Relaxed point defects in ZnP2 (P21/c)

Each is one defect in a periodic cell, named by the atoms that it adds and removes. Nearby atoms may have rearranged, and its site needn't be the most stable one. Unless it was free, the lattice is the bulk crystal's, which may come from another functional.

One interstitial Zn atom (P64Zn33, charge -2), loosely relaxed in r2SCAN:
97
Lattice="1.6045 7.1817 -7.3627 1.6045 -7.1817 -7.3627 -16.1192 0 -7.3651" pbc="T T T"
Zn -12.839 -1.84 -19.191
P -12.862 1.83 -19.197
P -11.555 0.109 -18.862
P -7.043 -0.042 -18.081
P -10.753 0.481 -16.817
Zn -10.59 2.905 -16.774
Zn -8.706 -0.712 -16.432
P -8.607 -3.144 -16.331
P -13.669 -5.406 -15.535
Zn -13.672 -1.787 -15.53
P -4.51 -1.777 -15.483
P -13.66 1.743 -15.513
Zn -4.984 1.758 -15.502
Zn -13.632 5.391 -15.52
P -12.346 -3.695 -15.223
P -12.296 0.068 -15.241
P -3.368 0.068 -15.248
P -12.322 3.455 -15.179
P -7.795 -3.496 -14.296
P -7.817 3.681 -14.288
P -7.872 -0.084 -14.247
P 0.968 -0.108 -14.221
P -6.765 1.764 -14.029
Zn -6.231 -1.745 -13.914
P -11.533 -4.118 -13.168
Zn -11.44 -6.553 -13.117
Zn -11.399 0.664 -13.083
Zn -2.537 0.709 -13.081
P -11.552 3.057 -13.148
P -2.648 3.135 -13.096
Zn -9.554 4.186 -12.751
P -9.511 6.536 -12.765
Zn -9.498 -2.916 -12.698
Zn -0.698 -2.877 -12.726
P -0.554 -0.486 -12.66
P -9.381 -0.446 -12.645
Zn -5.798 -5.299 -11.881
Zn -14.431 -1.816 -11.858
Zn -5.856 1.856 -11.89
P -5.297 -1.783 -11.774
P -14.463 1.827 -11.838
P -5.313 5.406 -11.773
P -13.063 -3.703 -11.598
P -4.176 -3.64 -11.561
P -13.051 3.47 -11.586
P -4.214 3.536 -11.575
P -13.134 0.12 -11.5
P -4.261 0.121 -11.508
Zn -10.356 -5.404 -10.983
P -8.603 -0.096 -10.595
P 0.221 -0.125 -10.622
P -8.705 3.663 -10.553
P -8.623 -3.513 -10.485
P 0.132 -3.486 -10.539
P 0.163 3.695 -10.523
P -7.431 -5.333 -10.264
P 1.538 -1.84 -10.292
P -7.574 1.803 -10.327
Zn 1.538 1.809 -10.275
Zn -7.084 5.361 -10.255
Zn -7.003 -1.809 -10.186
P -3.467 -6.718 -9.461
P -12.347 0.488 -9.469
P -3.496 0.461 -9.459
Zn -3.369 -4.279 -9.385
Zn -12.199 2.889 -9.409
Zn -3.392 2.926 -9.409
P -1.378 -3.099 -8.964
Zn -10.333 -0.657 -9.018
Zn -1.515 -0.701 -9.033
P -1.372 4.089 -8.976
Zn -1.494 6.484 -9.034
P -10.208 -3.071 -8.944
Zn -6.671 1.755 -8.187
P -6.094 -1.77 -8.049
P -13.885 0.106 -7.928
P -5.008 0.099 -7.881
P -5.037 -3.671 -7.766
P -5.092 3.502 -7.822
P -0.59 -3.475 -6.93
P -9.559 -0.071 -6.86
P -0.649 -0.108 -6.857
P -0.572 3.715 -6.942
Zn 0.738 -5.406 -6.606
P 0.74 -1.766 -6.609
P -8.377 1.793 -6.616
Zn 0.735 1.77 -6.606
P 0.759 5.415 -6.602
Zn -7.883 -1.708 -6.539
P -4.285 3.165 -5.784
Zn -4.154 0.711 -5.724
Zn -2.296 -2.891 -5.326
P -2.164 -0.495 -5.287
P -5.851 0.105 -4.139
P -1.361 -0.129 -3.255
P -0.036 -1.84 -2.924
Zn -0.077 1.828 -2.931

One interstitial Zn atom (P64Zn33, charge -4), loosely relaxed in r2SCAN:
97
Lattice="1.6045 7.1817 -7.3627 1.6045 -7.1817 -7.3627 -16.1192 0 -7.3651" pbc="T T T"
Zn -12.839 -1.848 -19.184
P -12.864 1.796 -19.191
P -11.531 0.097 -18.858
P -7.098 0.004 -18.055
P -10.746 0.455 -16.823
Zn -10.585 2.839 -16.76
Zn -8.691 -0.694 -16.484
P -8.641 -3.131 -16.309
P -13.686 -5.453 -15.505
Zn -13.65 -1.819 -15.518
P -13.69 1.71 -15.524
Zn -13.621 5.384 -15.501
P -4.508 -1.791 -15.424
Zn -4.842 1.94 -15.372
P -12.296 0.069 -15.296
P -12.345 -3.754 -15.165
P -3.384 0.065 -15.215
P -12.358 3.418 -15.182
P -7.835 -3.489 -14.288
P -7.882 -0.041 -14.293
P -7.842 3.682 -14.304
P 0.942 -0.163 -14.197
P -6.766 1.811 -14.038
Zn -6.255 -1.724 -13.875
Zn -11.396 -6.518 -13.076
P -11.525 -4.11 -13.129
Zn -11.465 0.677 -13.142
P -11.568 3.056 -13.148
Zn -2.623 0.477 -12.958
P -9.473 -0.391 -12.788
P -2.5 2.842 -12.809
Zn -0.638 -3.018 -12.745
Zn -9.51 -2.888 -12.683
Zn -9.56 4.254 -12.747
P -0.572 -0.627 -12.642
P -9.494 6.629 -12.642
Zn -5.641 -5.173 -11.937
Zn -5.902 1.91 -11.869
Zn -14.444 -1.853 -11.832
P -14.474 1.786 -11.822
P -5.287 5.367 -11.787
P -3.898 -3.546 -11.717
P -5.565 -1.696 -11.675
P -13.066 -3.735 -11.578
P -13.074 3.446 -11.578
P -13.14 0.092 -11.485
P -4.435 0.11 -11.482
P -4.178 3.492 -11.512
P -8.996 0.202 -10.714
P 0.186 -0.191 -10.613
P 0.147 -3.537 -10.523
P -8.643 -3.334 -10.508
P 0.219 3.666 -10.475
P -8.728 3.791 -10.537
P -7.712 1.903 -10.369
P 1.542 -1.88 -10.276
Zn -7.416 -1.34 -10.297
Zn 1.516 1.754 -10.282
P -7.246 -4.973 -10.216
Zn -7.083 5.482 -10.236
Zn -5.644 -3.261 -9.807
P -3.577 0.411 -9.467
P -3.481 -6.783 -9.449
P -12.381 0.476 -9.436
Zn -12.197 2.859 -9.39
Zn -3.378 2.873 -9.396
Zn -3.357 -4.369 -9.342
P -1.372 -3.173 -8.962
P -10.231 -3.145 -8.991
Zn -1.602 -0.782 -9.039
Zn -10.391 -0.687 -8.95
Zn -1.523 6.412 -9.019
P -1.335 4.023 -8.947
P -6.376 -1.59 -8.277
Zn -6.712 1.814 -8.234
P -13.888 0.09 -7.882
P -5.147 0.113 -7.946
P -5.036 3.486 -7.855
P -4.761 -3.647 -7.421
P -0.569 -3.511 -6.929
P -0.684 -0.17 -6.851
P -0.495 3.674 -6.93
P -9.553 -0.063 -6.808
Zn 0.711 -5.454 -6.586
P 0.751 -1.798 -6.598
Zn 0.722 1.703 -6.587
P -8.41 1.796 -6.614
P 0.786 5.404 -6.595
Zn -7.87 -1.725 -6.542
P -4.023 2.867 -6.001
Zn -4.171 0.522 -5.837
Zn -2.252 -3.004 -5.27
P -2.182 -0.609 -5.284
P -5.845 0.085 -4.143
P -1.387 -0.181 -3.253
P -0.02 -1.849 -2.884
Zn -0.093 1.769 -2.91

One interstitial Zn atom (P64Zn33, charge -1, atomic moments summing to 0.4 μB), relaxed in r2SCAN:
97
Lattice="1.6045 7.1817 -7.3627 1.6045 -7.1817 -7.3627 -16.1192 0 -7.3651" pbc="T T T"
Zn -12.841 -1.834 -19.192
P -12.856 1.834 -19.2
P -11.553 0.114 -18.857
P -7.026 -0.079 -18.016
P -10.767 0.49 -16.805
Zn -10.604 2.921 -16.768
Zn -8.741 -0.708 -16.387
P -8.598 -3.148 -16.342
P -13.655 -5.419 -15.527
Zn -13.681 -1.785 -15.528
P -4.504 -1.79 -15.47
Zn -5.011 1.739 -15.54
P -13.658 1.751 -15.513
Zn -13.633 5.399 -15.519
P -3.382 0.064 -15.255
P -12.349 -3.694 -15.222
P -12.299 0.072 -15.237
P -12.326 3.462 -15.175
P -7.801 -3.49 -14.304
P -7.817 3.691 -14.293
P -7.875 -0.083 -14.222
P 0.963 -0.106 -14.219
P -6.771 1.775 -14.032
Zn -6.231 -1.746 -13.908
P -11.543 -4.091 -13.174
Zn -11.425 -6.523 -13.099
Zn -11.398 0.677 -13.084
Zn -2.55 0.701 -13.088
P -11.54 3.077 -13.145
P -2.668 3.142 -13.128
Zn -9.507 -2.908 -12.711
Zn -0.697 -2.878 -12.72
P -0.559 -0.484 -12.66
Zn -9.533 4.225 -12.731
P -9.439 6.621 -12.698
P -9.391 -0.447 -12.644
Zn -5.804 -5.32 -11.9
Zn -5.852 1.855 -11.894
Zn -14.438 -1.807 -11.85
P -5.295 -1.792 -11.777
P -14.453 1.832 -11.837
P -5.304 5.392 -11.776
P -13.068 -3.692 -11.6
P -4.184 -3.651 -11.572
P -13.047 3.479 -11.584
P -4.206 3.526 -11.582
P -13.126 0.126 -11.498
P -4.266 0.112 -11.506
Zn -10.396 -5.406 -10.956
P -8.605 -0.104 -10.6
P 0.22 -0.122 -10.622
P -8.691 3.662 -10.553
P -8.658 -3.524 -10.503
P 0.139 -3.489 -10.537
P 0.157 3.694 -10.528
P -7.48 -5.37 -10.314
P 1.536 -1.837 -10.292
P -7.577 1.799 -10.335
Zn 1.538 1.812 -10.278
Zn -7.012 -1.831 -10.207
Zn -7.052 5.334 -10.239
P -3.478 -6.734 -9.463
P -12.337 0.498 -9.468
P -3.494 0.451 -9.461
Zn -3.368 -4.283 -9.398
Zn -12.201 2.898 -9.409
Zn -3.377 2.913 -9.412
P -1.375 -3.101 -8.969
Zn -1.51 -0.702 -9.03
Zn -10.323 -0.643 -9.009
P -1.368 4.084 -8.973
Zn -1.497 6.48 -9.031
P -10.21 -3.068 -8.944
Zn -6.652 1.742 -8.205
P -6.101 -1.784 -8.07
P -13.861 0.102 -7.916
P -5.002 0.079 -7.885
P -5.058 -3.685 -7.799
P -5.079 3.494 -7.821
P -0.587 -3.474 -6.933
P -0.652 -0.104 -6.855
P -0.572 3.718 -6.937
P -9.514 -0.065 -6.845
Zn 0.739 -5.406 -6.607
P 0.734 -1.763 -6.604
P -8.372 1.802 -6.643
Zn 0.734 1.775 -6.603
P 0.756 5.421 -6.601
Zn -7.861 -1.726 -6.538
P -4.283 3.158 -5.784
Zn -4.151 0.705 -5.725
Zn -2.301 -2.89 -5.337
P -2.165 -0.493 -5.288
P -5.854 0.098 -4.143
P -1.369 -0.127 -3.254
P -0.046 -1.838 -2.922
Zn -0.07 1.82 -2.926

One interstitial P atom (P65Zn32, charge +1), loosely relaxed in r2SCAN:
97
Lattice="1.6045 7.1817 -7.3627 1.6045 -7.1817 -7.3627 -16.1192 0 -7.3651" pbc="T T T"
Zn -12.824 -1.795 -19.191
P -12.826 1.852 -19.179
P -11.506 0.141 -18.841
P -6.955 -0.24 -18.033
P -10.718 0.503 -16.802
Zn -10.746 2.917 -16.69
P -8.571 -3.179 -16.415
Zn -8.71 -0.721 -16.418
P -13.642 -5.429 -15.511
Zn -13.639 -1.775 -15.514
P -4.473 -1.791 -15.467
P -13.675 1.712 -15.489
Zn -13.636 5.437 -15.51
Zn -5.017 1.761 -15.416
P -3.384 0.082 -15.255
P -12.333 -3.712 -15.186
P -12.241 0.087 -15.246
P -12.417 3.454 -15.13
P -7.776 -3.483 -14.415
P -7.868 -0.098 -14.214
P 0.974 -0.085 -14.201
P -7.797 3.689 -14.182
Zn -6.191 -1.744 -13.906
P -6.804 1.775 -13.939
P -11.536 -4.084 -13.16
Zn -11.4 -6.475 -13.071
Zn -11.391 0.679 -13.076
Zn -2.502 0.723 -13.09
P -11.549 3.083 -13.131
P -2.644 3.169 -13.147
Zn -9.509 -2.918 -12.905
Zn -0.647 -2.876 -12.71
P -9.387 -0.494 -12.651
Zn -9.561 4.258 -12.692
P -9.401 6.733 -12.683
P -0.539 -0.483 -12.648
Zn -5.73 -5.211 -12.059
Zn -14.438 -1.793 -11.83
P -5.185 -1.711 -11.797
P -14.446 1.841 -11.819
Zn -5.801 1.865 -11.849
P -5.263 5.401 -11.774
P -13.048 -3.665 -11.575
P -4.1 -3.586 -11.577
P -13.055 3.498 -11.57
P -4.155 3.546 -11.579
P -13.12 0.134 -11.492
P -4.182 0.17 -11.493
P -7.668 -3.744 -11.262
P -8.586 -0.187 -10.611
P 0.245 -0.11 -10.612
P -8.657 3.606 -10.584
P 0.169 -3.477 -10.525
P 0.173 3.704 -10.52
P -9.776 -4.239 -10.393
P -7.574 1.744 -10.351
P 1.564 -1.822 -10.278
Zn 1.553 1.824 -10.269
Zn -6.895 -1.802 -10.21
Zn -6.976 5.236 -10.232
P -8.035 -5.429 -9.962
P -3.481 -6.712 -9.455
P -12.332 0.515 -9.462
Zn -3.332 -4.252 -9.388
P -3.439 0.473 -9.438
Zn -12.207 2.906 -9.408
Zn -3.325 2.933 -9.394
P -1.34 -3.083 -8.955
Zn -1.461 -0.689 -9.01
Zn -10.328 -0.619 -9.034
P -1.336 4.107 -8.955
Zn -1.481 6.502 -9.01
P -10.395 -3.049 -8.721
Zn -6.622 1.737 -8.232
P -6.084 -1.778 -8.071
P -13.834 0.11 -7.89
P -4.977 0.082 -7.895
P -5.051 -3.674 -7.81
P -5.051 3.493 -7.822
P -0.542 -3.456 -6.926
P -9.473 -0.086 -6.872
P -0.536 3.734 -6.927
P -0.652 -0.093 -6.829
P -8.395 1.778 -6.729
Zn 0.759 -5.394 -6.582
P 0.759 -1.736 -6.589
Zn 0.725 1.772 -6.57
P 0.772 5.453 -6.593
Zn -7.816 -1.735 -6.523
P -4.236 3.161 -5.798
Zn -4.149 0.696 -5.713
Zn -2.256 -2.884 -5.337
P -2.164 -0.494 -5.267
P -5.894 0.155 -4.117
P -1.369 -0.113 -3.238
P -0.042 -1.82 -2.909
Zn -0.061 1.824 -2.91

One interstitial P atom (P65Zn32, charge +3), loosely relaxed in r2SCAN:
97
Lattice="1.6045 7.1817 -7.3627 1.6045 -7.1817 -7.3627 -16.1192 0 -7.3651" pbc="T T T"
Zn -12.833 -1.83 -19.188
P -12.839 1.811 -19.183
P -11.514 0.105 -18.855
P -7.07 -0.13 -17.983
P -10.732 0.503 -16.825
Zn -10.593 2.895 -16.797
Zn -8.787 -0.685 -16.362
P -8.689 -3.121 -16.295
Zn -5.05 1.641 -15.56
P -13.654 -5.44 -15.49
Zn -13.635 -1.796 -15.513
P -13.632 1.748 -15.517
Zn -13.638 5.398 -15.508
P -4.51 -1.853 -15.417
P -12.251 0.087 -15.279
P -12.33 -3.727 -15.162
P -3.398 0.003 -15.24
P -12.312 3.463 -15.181
P -7.865 -3.515 -14.288
P -7.867 3.656 -14.268
P -7.891 -0.088 -14.207
P 0.937 -0.13 -14.195
P -6.798 1.773 -14.042
Zn -6.303 -1.796 -13.916
Zn -11.425 -6.492 -13.089
P -11.535 -4.103 -13.116
Zn -2.516 0.627 -13.096
Zn -11.452 0.678 -13.107
P -11.557 3.071 -13.141
P -2.641 3.069 -13.025
Zn -0.633 -2.96 -12.703
Zn -9.563 -2.876 -12.717
P -9.43 -0.434 -12.675
Zn -9.636 4.319 -12.722
P -9.419 6.751 -12.681
P -0.566 -0.566 -12.612
Zn -5.845 -5.426 -11.915
Zn -5.957 1.96 -11.904
P -5.265 -1.994 -11.767
Zn -14.446 -1.831 -11.822
P -14.46 1.806 -11.82
P -5.292 5.333 -11.785
P -4.101 -3.832 -11.61
P -13.062 -3.702 -11.578
P -13.073 3.468 -11.584
P -13.134 0.1 -11.495
P -4.204 3.463 -11.534
P -4.399 0.021 -11.404
P 0.234 -0.153 -10.593
P -8.772 0.087 -10.641
P -8.631 -3.524 -10.515
P 0.166 -3.528 -10.523
P 0.181 3.663 -10.51
P -8.799 3.855 -10.522
P -7.758 1.998 -10.398
P -7.577 -5.476 -10.344
P 1.553 -1.866 -10.274
Zn 1.553 1.787 -10.269
Zn -7.035 5.377 -10.209
P -6.474 -2.885 -10.064
Zn -6.565 -0.293 -10.092
P -12.364 0.489 -9.458
P -3.487 -6.832 -9.444
Zn -3.27 -4.397 -9.372
P -3.46 0.369 -9.439
Zn -12.255 2.878 -9.41
Zn -3.324 2.887 -9.386
P -10.146 -3.108 -8.965
P -1.344 -3.136 -8.955
Zn -1.444 -0.751 -8.998
Zn -10.385 -0.654 -9.004
P -1.339 4.039 -8.953
Zn -1.476 6.423 -9.003
Zn -6.77 1.839 -8.258
P -6.067 -2.004 -8.031
P -5.096 -0.011 -8.005
P -13.865 0.09 -7.889
P -5.07 3.424 -7.839
P -4.99 -3.877 -7.709
P -0.554 -3.499 -6.919
P -9.495 -0.092 -6.862
P -0.537 3.682 -6.925
P -0.628 -0.124 -6.848
P -8.42 1.775 -6.652
Zn 0.734 -5.443 -6.575
P 0.759 -1.783 -6.59
Zn 0.769 1.753 -6.59
P 0.749 5.413 -6.588
Zn -7.916 -1.795 -6.518
P -4.226 3.073 -5.84
Zn -4.135 0.632 -5.674
Zn -2.241 -2.944 -5.312
P -2.152 -0.55 -5.307
P -5.869 0.044 -4.125
P -1.398 -0.149 -3.247
P -0.058 -1.844 -2.909
Zn -0.065 1.78 -2.896

One interstitial P atom (P65Zn32, charge -1), loosely relaxed in r2SCAN:
97
Lattice="1.6045 7.1817 -7.3627 1.6045 -7.1817 -7.3627 -16.1192 0 -7.3651" pbc="T T T"
Zn -12.898 -1.828 -19.174
P -12.883 1.813 -19.162
P -11.592 0.081 -18.824
P -7.033 -0.125 -17.921
P -10.783 0.449 -16.801
Zn -10.602 2.84 -16.759
P -8.596 -3.157 -16.305
Zn -8.741 -0.677 -16.308
P -13.674 -5.478 -15.492
Zn -13.648 -1.842 -15.485
Zn -4.99 1.74 -15.545
P -13.71 1.776 -15.519
Zn -13.661 5.367 -15.521
P -4.494 -1.781 -15.413
P -12.358 0.091 -15.31
P -3.377 0.069 -15.217
P -12.341 3.447 -15.165
P -12.335 -3.787 -15.138
P -7.792 -3.513 -14.272
P -7.814 3.697 -14.321
P 0.936 -0.116 -14.188
P -7.829 -0.002 -14.171
P -6.698 1.842 -14.024
Zn -6.255 -1.734 -13.867
Zn -11.466 -6.664 -13.062
P -11.59 -4.313 -13.136
Zn -11.732 0.578 -13.108
P -11.598 3.044 -13.118
P -2.686 3.156 -13.126
Zn -2.559 0.691 -13.047
Zn -9.543 -3.26 -12.753
Zn -0.709 -2.885 -12.651
Zn -9.528 4.183 -12.689
P -0.57 -0.499 -12.612
P -9.405 6.69 -12.611
P -9.158 0.401 -12.464
P -10.516 -1.254 -12.256
Zn -5.864 -5.344 -11.856
Zn -5.831 1.906 -11.872
Zn -14.464 -1.859 -11.825
P -14.61 1.952 -11.784
P -5.316 5.41 -11.787
P -5.302 -1.789 -11.744
P -13.049 -3.74 -11.58
P -13.095 3.509 -11.552
P -4.193 3.562 -11.567
P -4.22 -3.657 -11.545
P -4.28 0.117 -11.469
P -13.396 0.199 -11.468
P -8.645 -3.6 -10.555
P 0.216 -0.14 -10.574
P 0.087 -3.489 -10.472
P -8.391 0.083 -10.474
P -8.649 3.672 -10.488
P 0.095 3.68 -10.514
P -7.553 -5.446 -10.277
Zn 1.49 1.815 -10.271
Zn -7.055 -1.867 -10.209
P 1.517 -1.867 -10.239
P -7.373 1.955 -10.155
Zn -7.026 5.355 -10.197
Zn -10.504 -0.908 -9.758
P -12.419 0.475 -9.515
P -3.491 -6.728 -9.44
Zn -3.395 -4.263 -9.38
P -3.499 0.467 -9.431
Zn -12.206 2.864 -9.388
Zn -3.403 2.927 -9.376
P -10.194 -3.214 -9.016
Zn -1.519 -0.682 -8.989
Zn -1.513 6.486 -9.01
P -1.418 -3.077 -8.923
P -1.406 4.094 -8.947
P -6.115 -1.779 -8.068
Zn -6.605 1.783 -8.023
P -13.882 0.045 -7.915
P -4.997 0.07 -7.855
P -5.076 -3.668 -7.795
P -5.051 3.517 -7.736
P -0.594 -3.483 -6.91
P -9.6 -0.054 -6.913
P -0.621 3.72 -6.915
P -0.645 -0.11 -6.819
Zn 0.722 -5.431 -6.567
P 0.733 -1.783 -6.583
Zn -7.912 -1.671 -6.566
P -8.417 1.743 -6.601
Zn 0.701 1.801 -6.579
P 0.728 5.41 -6.59
Zn -4.154 0.682 -5.686
P -4.28 3.153 -5.71
Zn -2.313 -2.898 -5.331
P -2.165 -0.507 -5.265
P -5.875 0.111 -4.12
P -1.382 -0.152 -3.23
P -0.081 -1.883 -2.912
Zn -0.161 1.823 -2.843

One interstitial P atom (P65Zn32, charge -3), loosely relaxed in r2SCAN:
97
Lattice="1.6045 7.1817 -7.3627 1.6045 -7.1817 -7.3627 -16.1192 0 -7.3651" pbc="T T T"
Zn -12.834 -1.816 -19.201
P -12.818 1.872 -19.204
P -11.557 0.123 -18.853
P -7.03 -0.104 -17.974
P -10.739 0.477 -16.82
Zn -10.588 2.87 -16.748
P -8.605 -3.138 -16.344
Zn -8.664 -0.629 -16.307
Zn -4.993 1.766 -15.607
P -13.753 -5.408 -15.524
Zn -13.66 -1.766 -15.496
P -4.517 -1.773 -15.454
P -13.685 1.772 -15.527
Zn -13.68 5.398 -15.547
P -12.285 0.12 -15.277
P -3.386 0.074 -15.271
P -12.391 -3.73 -15.186
P -12.349 3.477 -15.202
P -7.775 -3.503 -14.321
P -7.718 3.615 -14.263
P 0.927 -0.101 -14.216
P -7.893 0.023 -14.157
P -6.627 1.759 -14.035
Zn -6.303 -1.654 -13.927
P -11.545 -4.211 -13.224
P -11.544 3.115 -13.167
P -2.693 3.159 -13.158
Zn -11.454 -6.572 -13.111
Zn -11.426 0.741 -13.135
Zn -2.586 0.684 -13.088
Zn -9.539 -3.076 -12.776
Zn -0.709 -2.892 -12.706
Zn -9.482 4.235 -12.74
P -9.403 6.723 -12.66
P -0.582 -0.493 -12.645
P -9.704 -0.7 -12.492
Zn -5.885 -5.319 -11.899
Zn -5.837 1.86 -11.897
Zn -14.455 -1.824 -11.823
P -5.337 -1.781 -11.782
P -14.459 1.821 -11.81
P -5.306 5.396 -11.782
P -12.898 -3.591 -11.579
P -4.235 -3.643 -11.589
P -13.086 3.487 -11.601
P -4.201 3.538 -11.583
P -4.283 0.103 -11.487
P -12.909 -0.102 -11.413
P -11.277 -1.71 -11.167
P -8.715 -0.08 -10.574
P 0.225 -0.116 -10.613
P -8.745 -3.548 -10.529
P 0.127 -3.477 -10.528
P -8.697 3.657 -10.546
P 0.117 3.691 -10.549
P -7.584 1.787 -10.388
P -7.594 -5.385 -10.327
Zn -7.127 -1.833 -10.251
P 1.54 -1.835 -10.279
Zn 1.563 1.831 -10.316
Zn -7.059 5.332 -10.229
P -3.481 -6.72 -9.477
P -3.485 0.455 -9.458
Zn -3.358 -4.248 -9.436
P -12.4 0.578 -9.351
Zn -12.248 2.938 -9.407
Zn -3.385 2.918 -9.406
P -1.386 -3.063 -8.97
Zn -10.435 -0.694 -8.999
Zn -1.497 -0.669 -9.011
P -1.392 4.095 -8.981
Zn -1.507 6.486 -9.04
P -10.223 -3.125 -8.887
Zn -6.668 1.746 -8.257
P -6.106 -1.784 -8.126
P -13.966 0.123 -7.909
P -5.019 0.084 -7.913
P -5.047 -3.659 -7.848
P -5.099 3.501 -7.827
P -0.595 -3.45 -6.937
P -9.483 -0.077 -6.854
P -0.596 3.717 -6.943
P -0.658 -0.08 -6.841
P -8.36 1.777 -6.678
Zn 0.706 -5.404 -6.553
Zn -7.848 -1.758 -6.562
P 0.725 -1.744 -6.586
P 0.723 5.427 -6.605
Zn 0.748 1.804 -6.544
P -4.315 3.16 -5.788
Zn -4.191 0.699 -5.741
Zn -2.317 -2.879 -5.362
P -2.194 -0.482 -5.299
P -5.89 0.121 -4.145
P -1.399 -0.111 -3.266
Zn -0.071 1.842 -2.955
P -0.094 -1.839 -2.942

One interstitial P atom (P65Zn32, charge +2, atomic moments summing to 0.5 μB), loosely relaxed in r2SCAN:
97
Lattice="1.6045 7.1817 -7.3627 1.6045 -7.1817 -7.3627 -16.1192 0 -7.3651" pbc="T T T"
Zn -12.83 -1.838 -19.189
P -12.843 1.793 -19.18
P -11.506 0.096 -18.853
P -7.042 -0.11 -17.968
P -10.743 0.5 -16.814
Zn -10.649 2.889 -16.765
P -8.685 -3.095 -16.262
Zn -8.766 -0.654 -16.343
Zn -5.042 1.674 -15.568
P -13.661 -5.451 -15.49
Zn -13.637 -1.804 -15.515
P -13.665 1.727 -15.506
Zn -13.642 5.399 -15.508
P -4.505 -1.853 -15.416
P -12.267 0.081 -15.274
P -12.342 -3.737 -15.162
P -3.401 0.007 -15.244
P -12.36 3.448 -15.17
P -7.847 -3.503 -14.257
P -7.857 3.671 -14.263
P -7.864 -0.091 -14.185
P 0.935 -0.141 -14.197
P -6.789 1.785 -14.033
Zn -6.253 -1.796 -13.854
Zn -11.402 -6.487 -13.08
P -11.545 -4.097 -13.121
Zn -2.53 0.621 -13.083
Zn -11.455 0.678 -13.113
P -11.565 3.072 -13.141
P -2.623 3.046 -13.031
Zn -0.632 -2.973 -12.712
Zn -9.569 -2.878 -12.691
P -9.442 -0.42 -12.687
Zn -9.624 4.315 -12.717
P -9.401 6.75 -12.665
P -0.571 -0.576 -12.624
Zn -5.844 -5.385 -11.883
Zn -5.959 1.96 -11.89
P -5.09 -1.998 -11.768
Zn -14.442 -1.838 -11.82
P -14.457 1.799 -11.812
P -5.302 5.325 -11.796
P -4.015 -3.859 -11.63
P -13.072 -3.716 -11.573
P -13.07 3.461 -11.571
P -13.13 0.096 -11.486
P -4.194 3.461 -11.545
P -4.331 0.043 -11.429
P 0.228 -0.167 -10.602
P -8.872 0.162 -10.648
P -8.767 -3.547 -10.494
P 0.17 -3.533 -10.522
P 0.186 3.658 -10.511
P -8.81 3.894 -10.504
P -7.793 2.022 -10.4
P -7.606 -5.414 -10.333
P 1.556 -1.871 -10.277
Zn 1.543 1.774 -10.268
Zn -6.651 -0.27 -10.216
Zn -7.024 5.386 -10.203
P -6.545 -2.6 -10.134
P -3.492 -6.852 -9.456
Zn -3.26 -4.42 -9.381
P -3.451 0.387 -9.443
P -12.368 0.489 -9.444
Zn -12.241 2.881 -9.39
Zn -3.324 2.882 -9.399
P -1.341 -3.148 -8.955
Zn -1.451 -0.757 -8.999
Zn -10.4 -0.671 -8.97
P -1.334 4.031 -8.954
Zn -1.482 6.414 -9.007
P -10.241 -3.137 -8.933
Zn -6.763 1.816 -8.274
P -5.991 -2.023 -8.053
P -5.084 -0.016 -8.01
P -13.867 0.086 -7.878
P -5.061 3.417 -7.856
P -4.951 -3.882 -7.713
P -0.543 -3.507 -6.923
P -0.527 3.677 -6.927
P -9.474 -0.087 -6.846
P -0.64 -0.146 -6.837
Zn 0.733 -5.456 -6.574
Zn -7.862 -1.793 -6.567
P 0.764 -1.79 -6.588
Zn 0.745 1.73 -6.573
P -8.398 1.784 -6.644
P 0.754 5.41 -6.589
P -4.18 3.009 -5.88
Zn -4.168 0.573 -5.742
Zn -2.237 -2.961 -5.318
P -2.168 -0.571 -5.302
P -5.88 0.037 -4.139
P -1.402 -0.158 -3.252
P -0.055 -1.846 -2.909
Zn -0.068 1.771 -2.897
